Relaxed point defects in ZnMnTeO6 (P-31c)

Each is one defect in a periodic cell, named by the atoms that it adds and removes. Nearby atoms may have rearranged, and its site needn't be the most stable one. Unless it was free, the lattice is the bulk crystal's, which may come from another functional.

One O vacancy (Mn8O47Te8Zn8), relaxed in r2SCAN+U:
71
Lattice="4.9812 -8.6276 0 0 17.2552 0 4.9812 -17.2552 8.9791" pbc="T T T"
Zn 2.498 -4.343 0.042
Zn 4.994 -0.009 0.028
Zn 4.943 8.584 0.024
O 4.305 -4.408 1.205
O 1.613 -2.831 1.206
O 4.083 -1.581 1.198
O 1.718 -0.117 1.185
O 4.091 1.521 1.187
O 4.212 4.269 1.198
O 1.637 5.819 1.187
O 4.069 7.062 1.212
O 1.765 8.584 1.216
O 1.557 11.377 1.214
O 4.098 -7.136 1.26
Te 4.992 -2.938 2.228
Mn 2.49 -1.488 2.233
Te 2.387 1.41 2.217
Mn 4.919 2.821 2.235
Mn 4.968 -5.833 2.333
Te 4.971 5.709 2.251
Mn 2.481 7.163 2.252
Te 2.453 10.049 2.279
O 5.782 -4.385 3.246
O 3.172 -0.027 3.234
O 5.888 -10.212 3.287
O 3.378 -2.819 3.278
O 5.876 -1.578 3.272
O 5.779 1.492 3.281
O 3.363 2.762 3.276
O 5.654 4.251 3.284
O 3.359 5.842 3.298
O 3.162 8.572 3.309
O 5.809 -7.172 3.401
O 3.266 -5.877 3.365
Zn 7.439 -12.97 4.469
Zn 4.949 -8.669 4.496
Zn 4.958 0.002 4.462
Zn 2.517 4.307 4.496
O 6.764 -17.208 5.741
O 6.599 -14.489 5.737
O 4.289 -12.916 5.73
O 6.591 -11.407 5.697
O 4.133 -10.158 5.707
O 6.768 -8.573 5.683
O 4.07 -7.084 5.738
O 6.616 -5.834 5.714
O 4.285 -4.281 5.684
O 6.605 -2.762 5.689
O 4.133 -1.512 5.66
O 4.096 1.549 5.732
Mn 5.006 -11.488 6.75
Te 7.489 -10.026 6.694
Mn 7.479 -7.162 6.749
Te 4.988 -5.729 6.745
Mn 5.019 -2.853 6.697
Te 7.496 -18.673 6.755
Mn 7.48 -15.797 6.783
Te 4.995 -14.367 6.783
O 8.425 -11.342 7.737
O 8.399 -20.028 7.782
O 8.211 -17.224 7.806
O 8.345 -14.433 7.803
O 5.736 -12.898 7.805
O 5.889 -10.157 7.767
O 8.199 -8.595 7.77
O 5.891 -7.079 7.782
O 8.348 -5.845 7.809
O 5.705 -4.264 7.771
O 5.865 -1.542 7.768
O 5.909 -15.673 7.878
Zn 7.588 -12.745 8.841
